Relaxed crystal structures

SrTa2O6 (C2/m), relaxed in HSE06:
{"group": "C2/m", "cell": {"a": 10.011, "b": 3.865, "c": 7.576, "beta": 115.18}, "sites": [["Sr", "2a", 0, 0, 0], ["Ta", "4i", 0.824, 0, 0.3847], ["O", "4i", 0.9857, 0, 0.3252], ["O", "4i", 0.6738, 0, 0.1424], ["O", "4i", 0.3001, 0, 0.4371]]}

Sr2TiTa2WO12 (P3), relaxed in HSE06:
{"group": "P3", "cell": {"a": 5.242, "c": 10.69}, "sites": [["Sr", "1a", 0, 0, 0], ["Sr", "1a", 0, 0, 0.506], ["Ta", "1b", "1/3", "2/3", 0.2475], ["Ta", "1c", "2/3", "1/3", 0.2547], ["Ti", "1b", "1/3", "2/3", 0.7304], ["W", "1c", "2/3", "1/3", 0.7649], ["O", "3d", 0.3804, 0.0014, 0.1476], ["O", "3d", 0.6216, -0.0014, 0.3533], ["O", "3d", 0.3943, 0.0071, 0.6499], ["O", "3d", 0.6213, 0.0079, 0.8502]]}

Sr2TiTa2MoO12 (P3), relaxed in HSE06:
{"group": "P3", "cell": {"a": 5.241, "c": 10.684}, "sites": [["Sr", "1a", 0, 0, 0], ["Sr", "1a", 0, 0, 0.5066], ["Ta", "1b", "1/3", "2/3", 0.2456], ["Ta", "1c", "2/3", "1/3", 0.2536], ["Ti", "1b", "1/3", "2/3", 0.7242], ["Mo", "1c", "2/3", "1/3", 0.768], ["O", "3d", 0.3812, 0.0015, 0.1454], ["O", "3d", 0.6222, -0.0016, 0.3514], ["O", "3d", 0.3952, 0.0077, 0.6483], ["O", "3d", 0.6224, 0.0099, 0.8487]]}
